Relaxed surfaces of CsAsS5Se (Pnma)

Miller indices refer to the conventional cell with roughly a = 15.7 Å, b = 7.4 Å, c = 8.0 Å. A slab's termination, or an adsorbate's site, needn't be the most stable one. Unless it was free, the lattice is the bulk crystal's, which may come from another functional.

A (100) slab (4 As, 4 Cs, 20 S and 4 Se atoms), relaxed in r2SCAN+rVV10 with the first 20 atoms held:
32
Lattice="7.4871 0 0 0 7.8143 0 0 0 34.6078" pbc="T T F"
S 5.615 0.207 12.84
Cs 5.615 3.946 13.205
Cs 1.872 0.039 13.424
S 1.872 4.114 13.789
As 1.872 4.168 15.936
Se 5.615 0.407 16.168
S 0.105 5.664 16.153
S 3.639 5.664 16.153
S 3.913 1.795 16.414
S 7.318 1.795 16.414
S 0.169 6.019 18.194
S 3.574 6.019 18.194
Se 1.872 7.407 18.439
S 3.848 2.15 18.455
S 7.383 2.15 18.455
As 5.615 3.646 18.672
S 5.615 3.7 20.819
Cs 5.615 7.775 21.184
Cs 1.872 3.868 21.403
S 1.872 7.607 21.767
S 3.9 2.872 8.879
S 7.331 2.872 8.879
Se 5.615 4.264 8.98
As 5.615 0.487 10.699
S 3.85 2.001 10.749
S 7.38 2.001 10.749
S 0.107 5.813 23.859
S 3.637 5.813 23.859
As 1.872 7.327 23.909
Se 1.872 3.55 25.628
S 0.157 4.942 25.729
S 3.587 4.942 25.729

A (411) slab (16 As, 16 Cs, 80 S and 16 Se atoms), relaxed in r2SCAN+rVV10 with the first 78 atoms held:
128
Lattice="10.8222 0 0 -0.9251 26.8746 0 0 0 32.3174" pbc="T T F"
As 9.339 12.457 12.543
S 1.213 22.184 12.613
Se 3.822 12.676 12.67
S 6.29 26.048 12.7
S 7.036 12.392 12.861
S 9.18 15.817 12.87
S 0.951 26.22 12.897
S 9.872 2.203 13
S 1.642 12.606 13.028
S 3.786 16.031 13.036
S 4.533 2.375 13.198
Se 7 15.746 13.227
S 9.609 6.239 13.284
As 1.483 15.966 13.354
Cs 9.324 19.756 13.679
Cs 3.913 19.886 13.855
S 4.198 6.802 14.048
S 6.824 13.839 14.33
As 1.252 23.429 14.363
S 3.555 23.752 14.395
S 7.516 0.225 14.46
Se 9.696 0.588 14.498
S 4.301 10.096 14.556
S 1.341 13.977 14.552
Se 6.769 23.485 14.61
S 8.949 23.848 14.648
S 2.087 0.321 14.713
As 4.39 0.644 14.745
S 9.64 10.234 14.778
S 1.445 17.271 15.06
Cs 1.729 4.187 15.252
Cs 7.14 4.317 15.428
As 4.159 8.107 15.753
S 6.856 17.834 15.823
Se 9.464 8.326 15.88
S 1.11 21.698 15.91
S 1.856 8.042 16.071
S 4 11.467 16.08
S 6.593 21.87 16.107
S 7.285 8.256 16.238
S 9.429 11.681 16.246
S 3.767 24.728 16.21
Se 1.82 11.396 16.437
S 9.25 24.899 16.408
S 4.429 1.889 16.494
As 7.126 11.616 16.564
Cs 4.144 15.406 16.889
Cs 9.556 15.536 17.065
S 9.84 2.452 17.258
S 1.644 9.489 17.539
As 6.894 19.079 17.573
S 9.198 19.401 17.604
S 1.411 22.75 17.67
Se 3.591 23.112 17.708
S 9.944 5.746 17.766
S 6.984 9.627 17.762
Se 1.589 19.135 17.82
S 3.769 19.498 17.858
S 6.805 22.846 17.923
S 4.46 5.884 17.988
As 9.108 23.169 17.955
S 7.087 12.92 18.27
Cs 6.447 26.712 18.462
Cs 1.035 26.842 18.638
As 9.801 3.757 18.963
S 1.676 13.484 19.033
Se 4.285 3.976 19.09
S 6.752 17.348 19.12
S 7.498 3.692 19.281
S 9.642 7.117 19.29
S 1.413 17.519 19.317
S 2.105 3.905 19.448
S 9.409 20.378 19.42
S 4.249 7.33 19.456
Se 7.463 7.046 19.647
S 4.07 20.549 19.617
S 9.146 24.413 19.704
As 1.946 7.266 19.774
S 8.804 6.146 8.279
Se 6.632 5.854 8.499
S 9.717 19.51 8.682
S 6.493 26.268 9.449
S 7.417 17.228 9.778
Se 9.595 17.577 9.751
S 6.539 4.112 9.861
As 6.72 20.525 9.99
S 9.407 6.987 10.066
S 9.02 20.877 10.066
Cs 3.771 24.373 10.882
As 7.415 0.816 11.024
S 9.452 10.979 11.023
Cs 9.008 24.366 11.088
S 9.728 1.238 11.174
S 6.689 18.543 11.192
Se 2.095 0.913 11.334
S 9.494 14.476 11.332
S 4.274 1.347 11.427
As 9.403 5.122 11.448
S 3.982 14.591 11.567
S 7.109 4.895 11.684
S 6.296 21.81 11.668
Cs 7.087 8.656 12.455
Cs 1.272 8.907 12.516
Cs 10.013 10.816 19.802
Cs 4.198 11.067 19.863
S 4.176 14.828 20.633
S 4.064 24.788 20.649
S 7.303 5.132 20.75
As 1.882 14.601 20.87
S 7.011 18.376 20.89
S 1.79 5.247 20.986
Se 9.189 18.81 20.984
S 4.596 1.18 21.126
S 1.556 18.485 21.143
Cs 1.351 22.232 21.229
S 1.833 8.744 21.294
As 3.87 18.907 21.293
Cs 6.589 22.224 21.435
S 1.878 12.735 22.251
S 1.34 25.72 22.252
As 3.64 26.072 22.327
S 3.867 2.495 22.539
S 4.746 15.611 22.456
Se 1.69 2.146 22.566
S 3.867 20.329 22.869
S 1.568 0.213 23.635
Se 4.653 13.869 23.818
S 2.481 13.577 24.038

A (211) slab (12 As, 12 Cs, 60 S and 12 Se atoms), relaxed in r2SCAN+rVV10 with the first 64 atoms held:
96
Lattice="10.8222 0 0 -0.4626 19.275 0 0 0 33.0218" pbc="T T F"
As 7.357 6.669 12.536
S 9.66 6.984 12.459
S 4.231 7.159 12.665
S 4.301 16.469 12.684
Se 2.052 6.805 12.751
S 9.609 12.409 12.77
S 9.64 16.673 12.847
Cs 4.607 2.978 13.115
Cs 10.018 3.159 13.238
S 4.198 13.195 13.302
S 4 18.27 13.664
S 9.429 18.527 13.75
S 9.872 8.509 13.846
S 4.533 8.737 13.975
Se 1.82 18.322 14.025
As 7.126 18.571 14.071
As 4.159 14.993 14.475
Se 9.464 15.242 14.522
S 7.215 5.552 14.572
S 1.876 5.78 14.701
S 1.856 15.038 14.797
S 7.285 15.294 14.883
S 7.55 1.095 15.245
Cs 1.729 11.13 15.308
Cs 7.14 11.311 15.431
S 1.644 16.891 15.699
S 2.138 1.88 15.777
Se 9.696 7.485 15.796
S 7.516 7.13 15.881
S 6.984 17.095 15.863
As 4.39 7.62 16.01
S 2.087 7.305 16.087
S 4.48 3.951 16.934
As 2.177 3.636 17.012
S 9.874 4.126 17.141
Se 7.694 3.772 17.226
S 4.429 9.377 17.245
S 9.944 13.437 17.159
S 4.46 13.641 17.323
Cs 9.787 19.22 17.591
Cs 4.838 0.127 17.714
S 9.84 10.162 17.777
S 9.642 15.237 18.139
S 4.249 15.494 18.225
S 4.692 5.477 18.321
S 10.175 5.704 18.45
Se 7.463 15.29 18.5
As 1.946 15.539 18.547
S 2.035 2.52 19.047
As 9.801 11.96 18.951
Se 4.285 12.209 18.997
S 7.518 2.747 19.176
S 7.498 12.005 19.272
S 2.105 12.262 19.358
S 1.907 17.337 19.72
Cs 7.372 8.097 19.784
Cs 1.961 8.278 19.907
S 7.287 13.858 20.175
Se 4.516 4.452 20.271
S 1.804 14.062 20.338
S 7.318 18.122 20.252
S 2.336 4.097 20.356
As 10.033 4.587 20.485
S 7.73 4.272 20.563
S 8.651 10.842 8.056
S 4.582 0.34 8.313
Se 6.494 10.641 8.456
S 4.339 2.053 9.418
S 9.34 12.133 9.518
As 2.013 2.116 9.618
Se 3.902 17.963 9.768
S 1.701 17.957 10.085
S 6.465 9.352 10.254
S 1.882 3.692 11.029
S 1.774 0.369 11.201
Cs 6.984 14.243 11.337
Cs 1.425 14.472 11.338
S 7.287 4.857 11.417
As 9.372 10.747 11.398
S 7.093 10.622 11.752
S 10.297 0.634 21.27
As 8.017 0.509 21.624
S 10.103 6.4 21.604
Cs 4.68 16.059 21.684
Cs 9.943 16.288 21.685
S 4.794 10.888 21.821
S 4.686 7.565 21.993
S 0.102 1.905 22.768
S 4.404 12.574 22.936
Se 2.203 12.569 23.254
As 4.554 9.141 23.404
S 7.588 18.398 23.504
S 2.229 9.204 23.604
Se 0.074 0.616 24.566
S 1.986 10.916 24.709
S 8.738 0.415 24.966
